Relaxed surfaces of SnZn3Ni4 (Pmmn)

Miller indices refer to the conventional cell with roughly a = 4.2 Å, b = 5.7 Å, c = 8.4 Å. A slab's termination, or an adsorbate's site, needn't be the most stable one. Unless it was free, the lattice is the bulk crystal's, which may come from another functional.

A (001) slab (8 Ni, 2 Sn and 6 Zn atoms), relaxed in r2SCAN:
16
Lattice="4.1498 0 0 0 5.7496 0 0 0 20.7118" pbc="T T F"
Sn 1.037 1.437 6.919
Zn 1.037 4.312 7.289
Ni 3.112 0.037 7.479
Ni 3.112 2.838 7.479
Ni 1.037 0.056 9.277
Ni 1.037 2.818 9.277
Zn 3.112 4.312 9.391
Zn 3.112 1.437 9.487
Zn 1.037 4.312 11.225
Zn 1.037 1.437 11.321
Ni 3.112 2.931 11.435
Ni 3.112 5.693 11.435
Ni 1.037 2.912 13.233
Ni 1.037 5.713 13.233
Zn 3.112 1.437 13.423
Sn 3.112 4.312 13.793

A (001) slab with H added as an adsorbate (1 H, 16 Ni, 4 Sn and 12 Zn atoms), relaxed in r2SCAN with the first 16 atoms held:
33
Lattice="4.1498 5.7496 0 -4.1498 5.7496 0 0 0 20.7118" pbc="T T F"
Sn 1.037 1.437 5.669
Sn 1.037 7.187 5.669
Zn -3.112 4.312 6.039
Zn 1.037 4.312 6.039
Ni -1.037 2.838 6.229
Ni -1.037 5.786 6.229
Ni 3.112 5.786 6.229
Ni -1.037 8.588 6.229
Ni 1.037 2.818 8.027
Ni -3.112 5.806 8.027
Ni 1.037 5.806 8.027
Ni 1.037 8.568 8.027
Zn -1.037 4.312 8.141
Zn 3.112 4.312 8.141
Zn -1.037 1.437 8.237
Zn -1.037 7.187 8.237
Zn 1.037 1.437 10.049
Zn -3.112 4.349 9.994
Zn 1.037 4.276 9.994
Zn 1.037 7.187 10.078
Ni -1.051 2.924 10.171
Ni -1.024 5.701 10.171
Ni 3.099 5.701 10.171
Ni -1.024 8.673 10.171
Ni 1.037 2.806 12.05
Ni 1.037 5.674 11.976
Ni -3.112 5.819 12.05
Ni 1.037 8.7 11.976
Zn -0.964 7.187 12.166
Zn 3.039 7.187 12.166
Sn -1.037 4.312 12.506
Sn 3.112 4.312 12.506
H 1.037 1.437 12.966

A (001) slab with O added as an adsorbate (16 Ni, 1 O, 4 Sn and 12 Zn atoms), relaxed in r2SCAN with the first 16 atoms held:
33
Lattice="4.1498 5.7496 0 -4.1498 5.7496 0 0 0 20.7118" pbc="T T F"
Sn 1.037 1.437 5.669
Sn 1.037 7.187 5.669
Zn -3.112 4.312 6.039
Zn 1.037 4.312 6.039
Ni -1.037 2.838 6.229
Ni -1.037 5.786 6.229
Ni 3.112 5.786 6.229
Ni -1.037 8.588 6.229
Ni 1.037 2.818 8.027
Ni -3.112 5.806 8.027
Ni 1.037 5.806 8.027
Ni 1.037 8.568 8.027
Zn -1.037 4.312 8.141
Zn 3.112 4.312 8.141
Zn -1.037 1.437 8.237
Zn -1.037 7.187 8.237
Zn 1.037 4.327 9.96
Zn 1.037 7.187 10.047
Zn 1.037 10.047 9.96
Zn 1.037 1.437 10.091
Ni -1.038 2.912 10.195
Ni -1.037 5.712 10.195
Ni 3.112 5.712 10.195
Ni -1.037 8.662 10.195
Ni 1.037 3.112 12.026
Ni -3.112 5.513 12.026
Ni 1.037 5.759 11.983
Ni 1.037 8.615 11.983
Zn -1.02 1.437 12.227
Zn -1.055 7.187 12.227
Sn -1.037 4.312 12.565
Sn 3.112 4.312 12.565
O 1.037 1.437 12.856
